Relaxed surfaces of Ba3Hf2O7 (I4/mmm)

Miller indices refer to the conventional cell with roughly a = 4.2 Å, c = 21.6 Å. A slab's termination, or an adsorbate's site, needn't be the most stable one. Unless it was free, the lattice is the bulk crystal's, which may come from another functional.

A (001) slab (3 Ba, 2 Hf and 7 O atoms), relaxed in r2SCAN+rVV10:
12
Lattice="4.16 0 0 0 4.16 0 0 0 24.1666" pbc="T T F"
O 0 0 7.921
Ba 2.08 2.08 8.039
Hf 0 0 9.96
O 2.08 0 9.985
O 0 2.08 9.985
O 0 0 12.083
Ba 2.08 2.08 12.083
Hf 0 0 14.207
O 2.08 0 14.182
O 0 2.08 14.182
Ba 2.08 2.08 16.127
O 0 0 16.246

A (101) slab (18 Ba, 12 Hf and 42 O atoms), relaxed in r2SCAN+rVV10:
72
Lattice="8.32 0 0 -2.08 11.0641 0 0 0 28.0575" pbc="T T F"
Ba -0.004 10.834 8.136
O 0.17 1.895 8.354
O 3.987 1.903 8.353
Ba 6.243 3.479 8.727
Ba 2.075 3.599 8.842
O -0.001 8.31 9.206
O 6.259 6.096 9.431
O 2.057 6.138 9.476
O 4.163 8.217 9.58
Hf 2.088 8.128 9.667
Hf 6.237 8.1 9.654
O 6.354 10.249 9.801
O 1.962 10.265 9.795
Hf -0.032 1.249 10.242
Hf 4.189 1.259 10.241
O 2.078 1.242 10.401
O 6.238 1.316 10.374
O -0.008 3.299 10.817
O 4.164 3.306 10.814
Ba -0.006 5.855 11.259
Ba 4.169 5.865 11.256
O 6.33 7.935 11.588
O 1.993 7.97 11.6
Ba 4.162 9.911 11.945
Ba -0.002 9.931 12.011
O -0.005 0.805 12.362
O 4.162 0.811 12.364
Ba 2.082 2.782 12.719
Ba 6.237 2.799 12.727
O 2.088 5.418 13.237
O 6.232 5.417 13.254
O 0 7.46 13.645
O 4.161 7.489 13.582
Hf 2.072 7.437 13.684
Hf 6.249 7.436 13.688
O 2.08 9.5 14.029
O 6.24 9.5 14.029
Hf -0.009 0.5 14.37
Hf 4.168 0.498 14.373
O 6.24 0.476 14.412
O 2.079 0.446 14.475
O 0.008 2.519 14.803
O 4.152 2.518 14.821
Ba 0.003 5.137 15.331
Ba 4.158 5.154 15.338
O 2.078 7.125 15.694
O 6.245 7.131 15.696
Ba 4.162 9.069 16.046
Ba -0.002 9.089 16.112
O 8.23 0 16.469
O 2.167 11.03 16.458
Ba 2.071 2.071 16.802
Ba 6.246 2.081 16.799
O 2.076 4.63 17.244
O 6.248 4.637 17.24
O 0.002 6.62 17.683
O 4.162 6.694 17.656
Hf 2.051 6.677 17.817
Hf 6.272 6.686 17.815
O 2.198 8.735 18.262
O 6.126 8.751 18.257
Hf 2.072 10.872 18.391
Hf 6.243 10.899 18.403
O -0.003 10.782 18.478
O -0.019 1.84 18.626
O 4.183 1.798 18.582
O 4.161 10.69 18.851
Ba 4.165 4.336 19.215
Ba -0.003 4.456 19.331
O 2.253 6.032 19.704
O 6.07 6.041 19.703
Ba 4.164 8.166 19.921

A (110) slab (12 Ba, 8 Hf and 28 O atoms), relaxed in r2SCAN+rVV10:
48
Lattice="5.8832 0 0 -2.9416 10.8668 0 0 0 27.5663" pbc="T T F"
O 4.081 2.159 8.307
O -1.14 8.707 8.307
O 0 0 9.276
Ba 2.942 0 9.259
Hf -0.238 2.079 9.442
Ba 2.864 4.11 9.382
Ba 0.078 6.757 9.382
Hf 3.18 8.788 9.442
O 0.146 4.086 9.497
O 2.796 6.781 9.497
O 1.642 1.982 10.645
O 1.3 8.885 10.645
O 4.58 2.04 11.079
O -1.639 8.826 11.079
O 2.929 4.169 12.233
O 0.013 6.698 12.233
Hf 2.869 2.089 12.296
Ba -0.02 4.062 12.323
Ba 2.962 6.804 12.323
Hf 0.073 8.778 12.296
Ba 0 0 12.357
O 2.942 0 12.393
O 1.331 2.122 13.659
O 1.61 8.745 13.659
O 4.273 2.122 13.907
O -1.331 8.745 13.907
O 0 0 15.174
Ba 2.942 0 15.209
Ba 2.921 4.062 15.243
Ba 0.02 6.804 15.243
Hf -0.073 2.089 15.27
O -0.013 4.169 15.333
O 2.954 6.698 15.333
Hf 3.014 8.778 15.27
O 1.639 2.04 16.488
O 1.303 8.826 16.488
O 4.583 1.982 16.921
O -1.642 8.885 16.921
Hf 2.703 2.079 18.124
O 3.087 4.086 18.069
O -0.146 6.781 18.069
Hf 0.238 8.788 18.124
Ba -0.078 4.11 18.184
Ba 3.019 6.757 18.184
Ba 0 0 18.308
O 2.942 0 18.29
O 1.14 2.159 19.26
O 1.802 8.707 19.26

A (211) slab (36 Ba, 24 Hf and 84 O atoms), relaxed in r2SCAN+rVV10:
144
Lattice="11.2579 0 0 -4.6116 18.0235 0 0 0 26.9218" pbc="T T F"
O 3.061 4.178 8.225
O 6.587 10.335 8.235
Ba -3.815 15.605 8.152
O 8.821 1.249 8.347
O -3.016 12.878 8.288
O 0.788 13.252 8.301
O -0.652 3.537 8.549
Ba 5.758 5.268 8.48
Ba 3.426 14.255 8.486
Hf 1.193 4.288 8.84
O -2.401 17.741 8.775
O 0.1 9.038 8.853
Hf -1.095 13.252 8.856
O 5.074 16.411 8.934
O 7.069 7.448 9.046
Hf 6.335 12.049 9.037
O 6.502 2.894 9.114
Hf 8.595 3.021 9.051
O 4.284 11.947 9.132
Ba -2.406 9.544 9.272
Ba 3.943 1.931 9.374
Ba 1.676 10.917 9.435
Ba -0.082 0.879 9.692
O 0.963 5.967 9.741
O -1.423 14.976 9.655
O 6.004 14.021 9.777
O 8.181 4.922 9.913
Ba 5.146 8.958 9.948
Ba 2.835 17.962 9.954
O 1.546 3.185 10.401
Hf 0.507 7.906 10.393
O -0.875 12.154 10.419
O 2.536 8.397 10.535
Hf -1.744 16.934 10.484
O 0.222 17.453 10.473
Hf 7.745 6.714 10.75
O -1.538 7.367 10.743
O -3.822 16.27 10.745
Hf 5.409 15.758 10.809
O 8.905 2.356 10.882
O 6.698 11.399 10.856
O 3.382 15.11 10.892
O 5.681 6.059 11.043
Ba 3.137 5.716 11.392
Ba 0.833 14.702 11.433
O 2.404 0.617 11.498
O 0.164 9.608 11.591
Ba -0.806 4.693 11.673
O 7.266 8.577 11.725
Ba -3.096 13.679 11.738
O 4.979 17.599 11.684
Ba 6.598 3.598 11.921
Ba 4.311 12.579 11.942
O 4.007 2.983 12.033
O 1.68 12.079 12.024
Hf 2.036 2.44 12.358
O 0.816 6.973 12.421
Hf -0.277 11.422 12.352
O -1.422 15.99 12.4
O 0.002 1.925 12.504
O -2.278 10.913 12.641
Hf 9.255 1.373 12.726
O 8.082 5.847 12.722
Hf 6.975 10.366 12.683
O 5.709 14.794 12.677
O 4.921 9.991 12.838
O 7.237 0.901 12.882
Ba 2.365 9.218 13.086
Ba 4.659 0.269 13.158
O 1.604 4.287 13.223
O -0.711 13.297 13.228
Ba -1.542 8.235 13.411
Ba -3.838 17.274 13.511
O 8.885 3.198 13.699
O 6.588 12.211 13.694
Ba 5.83 7.216 13.764
Ba 3.513 16.291 13.836
O 3.252 6.583 14.04
O 0.957 15.518 14.084
O 2.407 1.638 14.2
Hf 1.234 6.112 14.195
O 0.168 10.714 14.245
Hf -1.098 15.142 14.239
O -3.102 14.595 14.281
O -0.77 5.559 14.418
O 9.673 0.512 14.501
O 7.299 9.518 14.522
Hf 8.453 5.044 14.564
Hf 6.155 14.086 14.569
O 6.483 4.502 14.889
O 4.197 13.429 14.898
Ba 3.891 3.887 15.001
Ba 1.567 12.93 14.98
Ba 0.037 2.792 15.249
O 0.898 7.909 15.238
Ba -2.285 11.83 15.184
O -1.388 16.931 15.197
O 5.714 15.9 15.331
O 8.086 6.868 15.424
Ba 7.352 1.769 15.53
Ba 5.045 10.806 15.489
O 4.808 1.426 15.879
O 1.584 5.129 16.04
O 2.496 10.398 16.03
Hf 0.469 9.751 16.113
O -0.82 14.11 16.066
O 0.77 0.118 16.179
Hf 2.744 0.77 16.172
O -1.558 9.238 16.177
O 5.656 8.055 16.449
Hf 7.621 8.574 16.438
O 3.342 17.111 16.387
O 8.944 4.3 16.521
O 6.753 13.354 16.502
Hf 5.371 17.602 16.529
O 2.309 2.563 17.009
Ba 3.043 7.546 16.968
Ba 0.732 16.55 16.974
O -0.127 11.487 17.145
O 9.526 1.518 17.181
Ba -0.687 6.606 17.229
O 7.301 10.532 17.267
Ba 6.546 5.554 17.548
Ba 4.201 14.592 17.487
Ba -2.974 15.964 17.65
O 3.987 4.591 17.808
O 1.593 13.561 17.79
O 3.42 0.037 17.875
Hf 1.894 4.464 17.871
Hf -0.458 13.459 17.884
O 0.803 9.097 17.988
Hf 9.296 3.197 18.082
O 8.279 7.767 18.147
Hf 6.973 12.256 18.066
O 5.777 16.47 18.069
Ba 4.731 2.216 18.442
O -0.117 3.948 18.372
Ba 2.451 11.254 18.436
O 1.668 6.236 18.575
O 5.09 12.257 18.62
O -2.364 12.63 18.634
O 7.428 3.307 18.696
O -0.71 15.173 18.686
Ba -1.565 9.904 18.77

A (310) slab (24 Ba, 16 Hf and 56 O atoms), relaxed in r2SCAN+rVV10:
96
Lattice="12.7024 0 0 5.8904 11.2541 0 0 0 26.3241" pbc="T T F"
O 13.467 2.724 8.143
O 6.684 5.809 8.109
O 12.526 0.035 8.293
O 15.036 9.68 8.328
Hf 1.721 1.125 8.653
Ba 5.763 3.526 8.679
Ba 9.178 5.525 8.726
Hf 16.945 10.031 8.712
Ba 12.885 7.834 8.789
O 3.462 2.162 8.869
O 12.068 5.289 9.135
O 8.476 2.871 9.223
O 8.622 10.583 9.229
O 5.038 8.415 9.39
Ba 11.403 2.433 9.632
Ba 14.728 4.337 9.664
Hf 6.157 6.692 9.767
O 11.56 9.827 9.785
Ba 7.866 0.186 9.862
O 8.008 7.79 9.918
Hf 9.643 9.064 10.008
O 4.452 5.544 10.065
O 10.675 7.286 10.368
O 16.536 10.852 10.439
O 1.285 1.426 10.563
O 7.215 5.115 10.711
O 9.994 4.496 11.15
Hf 11.766 5.628 11.081
O 13.519 6.836 11.109
Ba 4.085 1.048 11.16
O 6.375 2.316 11.206
Hf 8.189 3.369 11.178
Ba 15.901 7.883 11.338
Ba 6.6 10.058 11.254
O 12.809 3.911 11.695
O 9.2 1.693 11.856
O 5.865 7.315 11.916
O 9.432 9.593 11.876
O 14.359 10.189 12.33
Hf 10.227 0.026 12.444
Hf 13.756 2.237 12.49
O 2.886 3.217 12.454
Ba 5.19 4.656 12.501
Ba 8.601 6.688 12.535
Ba 12.102 8.831 12.527
O 11.978 1.132 12.568
O 11.386 6.234 13.084
O 17.177 9.606 13.104
O 2.097 0.522 13.22
O 7.888 3.895 13.24
Ba 7.172 1.298 13.797
Ba 10.673 3.44 13.789
Ba 14.084 5.473 13.823
Hf 5.518 7.891 13.834
O 7.296 8.996 13.756
O 3.686 6.912 13.87
Hf 9.047 10.103 13.88
O 10.806 11.194 13.994
O 9.842 0.536 14.448
O 13.409 2.814 14.408
O 10.074 8.436 14.468
O 6.465 6.217 14.629
Ba 3.373 2.245 14.987
Ba 12.674 0.071 15.071
Hf 11.085 6.76 15.146
O 12.899 7.813 15.118
O 5.755 3.293 15.215
Hf 7.508 4.501 15.244
O 9.28 5.633 15.174
Ba 15.189 9.08 15.164
O 12.059 5.014 15.613
O 5.287 8.703 15.761
O 8.628 10.53 15.885
O 8.599 2.842 15.956
Hf 9.631 1.065 16.316
O 14.822 4.584 16.259
O 11.266 2.338 16.406
O 7.714 0.302 16.539
Ba 11.408 9.943 16.463
Hf 13.117 3.437 16.557
Ba 4.546 5.792 16.66
Ba 7.871 7.696 16.692
O 1.533 1.713 16.934
O 10.798 7.258 17.101
O 16.542 10.799 17.095
O 7.206 4.84 17.189
Ba 6.389 2.295 17.535
O 15.812 7.967 17.455
Hf 2.329 0.097 17.612
Ba 10.096 4.604 17.598
Ba 13.511 6.602 17.645
Hf 4.85 9.004 17.671
O 4.238 0.448 17.996
O 6.748 10.093 18.031
O 12.59 4.32 18.216
O 5.807 7.405 18.181

A (100) slab (15 Ba, 10 Hf and 35 O atoms), relaxed in r2SCAN+rVV10:
60
Lattice="4.16 0 0 0 21.7336 0 0 0 24.12" pbc="T T F"
O 2.08 2.107 7.898
O 2.08 8.767 7.888
O 2.08 12.967 7.888
O 2.08 19.626 7.898
O 0 0 7.967
Hf 0 2.103 8.013
Ba 0 6.757 8.023
Ba 0 10.867 8.038
Ba 0 14.977 8.023
Hf 0 19.631 8.013
O 0 4.178 8.174
O 0 17.556 8.174
Ba 2.08 0 9.901
O 2.08 6.676 9.913
Hf 2.08 8.753 9.93
Hf 2.08 12.98 9.93
O 2.08 15.058 9.913
O 0 2.018 9.978
Ba 2.08 4.026 9.956
O 0 8.795 9.977
O 2.08 10.867 9.953
O 0 12.938 9.977
Ba 2.08 17.708 9.956
O 0 19.716 9.978
O 0 0 12.06
Hf 0 2.084 12.06
O 2.08 2.075 12.06
O 0 4.165 12.06
Ba 0 6.806 12.06
O 2.08 8.747 12.06
Ba 0 10.867 12.06
O 2.08 12.986 12.06
Ba 0 14.927 12.06
O 0 17.568 12.06
Hf 0 19.65 12.06
O 2.08 19.659 12.06
O 0 2.018 14.142
O 0 8.795 14.143
O 0 12.938 14.143
O 0 19.716 14.142
Ba 2.08 0 14.219
Ba 2.08 4.026 14.164
O 2.08 6.676 14.207
Hf 2.08 8.753 14.19
O 2.08 10.867 14.167
Hf 2.08 12.98 14.19
O 2.08 15.058 14.207
Ba 2.08 17.708 14.164
O 0 4.178 15.946
O 0 17.556 15.946
Hf 0 2.103 16.107
Ba 0 6.757 16.097
Ba 0 10.867 16.082
Ba 0 14.977 16.097
Hf 0 19.631 16.107
O 0 0 16.153
O 2.08 2.107 16.222
O 2.08 8.767 16.232
O 2.08 12.967 16.232
O 2.08 19.626 16.222

A (211) slab (18 Ba, 12 Hf and 42 O atoms), relaxed in r2SCAN+rVV10 with the first 26 atoms held:
72
Lattice="9.3021 0 0 2.7906 10.9065 0 0 0 26.7442" pbc="T T F"
O 9.302 2.472 11.43
Ba 4.651 0.397 11.607
O 2.791 9.228 11.785
Ba 7.442 7.271 11.952
O 7.442 4.644 12.177
O 2.791 2.551 12.356
Hf 7.442 2.573 12.355
O 7.442 0.476 12.534
O 5.581 9.307 12.712
Hf 10.232 9.285 12.714
O 10.232 7.214 12.891
Ba 10.232 4.587 13.116
O 5.581 2.631 13.283
Ba 0.93 0.555 13.461
O 8.372 9.387 13.639
Ba 3.721 7.43 13.806
O 3.721 4.803 14.031
Hf 3.721 2.732 14.208
O 8.372 2.71 14.21
O 3.721 0.635 14.388
Hf 6.511 9.444 14.567
O 11.163 9.466 14.565
O 6.511 7.373 14.745
Ba 6.511 4.746 14.969
O 1.86 2.789 15.137
Ba 6.511 0.714 15.315
Ba 2.512 0.154 8.148
O 6.049 4.036 8.168
O 5.397 0.274 8.345
O 10.272 8.994 8.291
Ba 5.62 6.874 8.494
O 0.819 2.089 8.747
Hf 5.486 2.266 8.787
O 8.114 7.06 9.042
O 3.919 8.977 8.971
Hf 8.502 9.073 9.004
Ba 8.486 4.294 9.37
O 3.74 2.403 9.572
Ba 8.501 0.151 9.759
O 6.508 9.246 9.769
Ba 1.923 7.251 9.954
O 6.589 2.263 10.374
O 1.755 4.565 10.401
Hf 1.794 2.524 10.472
O 1.909 0.337 10.654
O 9.217 9.237 10.826
O 4.798 7.03 10.888
Hf 4.681 9.16 10.864
Ba 4.55 4.48 11.482
O 4.632 9.481 15.306
Ba 9.453 7.561 15.599
O 9.134 4.999 15.837
O 4.707 2.864 16.017
O 9.409 0.751 16.155
Hf 9.263 2.806 16.162
O 2.868 7.478 16.357
O 7.466 9.633 16.423
Hf 2.922 9.576 16.537
Ba 2.742 4.83 16.946
O 7.397 2.804 16.965
O 10.234 9.619 17.253
Ba 5.558 7.672 17.517
Ba 2.487 1.091 17.68
Hf 5.457 2.942 17.848
O 5.924 4.966 17.768
O 10.131 3.304 17.858
O 4.135 9.685 18.062
Hf 8.509 9.773 18.069
O 5.39 0.847 18.298
Ba 8.359 5.105 18.448
O 3.742 3.235 18.642
O 7.989 7.968 18.646
